Crystal record: Cd3Al3Sb3SO2 (Cm)

Cd3Al3Sb3SO2 was modelled from CdAlSbS (R3m; itself a constructed crystal) by replacing 66.7% of the S by O in an ordered pattern.

Method
The DFT code relaxed the cell in r2SCAN, with the DFT code's soft PAW datasets, plane waves to 500 eV, Gaussian smearing of 0.1 eV. A copy was also relaxed with PBEsol and the machine-learned potential MACE-MPA-0.

Computing times, on virtual CPUs of a shared Intel Xeon server
Method | k-points | One run
r2SCAN | 5×5×5 | 2.5 min on 2 CPUs
PBEsol | 5×5×5 | 2.7 min on 1 CPU
HSE06 | 5×5×5 | 3 min on 8 CPUs
HISS | 5×5×5 | 3.8 min on 6 CPUs
MACE-MPA-0 | n/a | under 1 s on 1 CPU
One run is the wall time to compute the 12-atom cell from scratch, at fixed geometry with those k-points, plus any analysis of its bands, orbitals and charges, which differs between methods.

The formation energy's elemental references include the S8 molecule. The density of states is a broadened average over interpolated bands, and can be 20% or more from the value at the Fermi level itself.

Structure
The crystal is monoclinic (Cm). Its primitive cell in POSCAR format:
Cd3Al3Sb3SO2
1.0
0 2.368 -6.4239
6.2256 3.5868 0.0127
6.2256 -3.5868 -0.0127
Al S O Cd Sb
3 1 2 3 3
Direct
0.4656 0.5128 0.4872
0.4213 0.8616 0.8066
0.4213 0.1934 0.1384
0.1161 0.6262 0.3738
0.146 0.9525 0.7188
0.146 0.2812 0.0475
0.0254 0.0237 0.9763
0.0255 0.2865 0.34
0.0255 0.66 0.7135
0.5969 0.1306 0.8694
0.5956 0.4668 0.1888
0.5956 0.8112 0.5332

Properties
Method | Formation energy (eV/atom) | Volume per atom (Å³) | Bulk modulus (GPa) | Density of states within 0.4 eV of E_F (states/eV per atom)
r2SCAN | −0.748 | 23.94 | n/a | 0.11
PBEsol | −0.592 | 23.51 | n/a | 0.14
MACE-MPA-0 | −0.688 | 24.35 | 47 | n/a

It has no band gap in r2SCAN. It has none in HSE06 either.

Stability
At 0 K, r2SCAN finds no imaginary vibration at the zone centre. Its r2SCAN energy of mixing from CdAlSbS and CdAlSbO in the R3m structure is +4 meV/atom.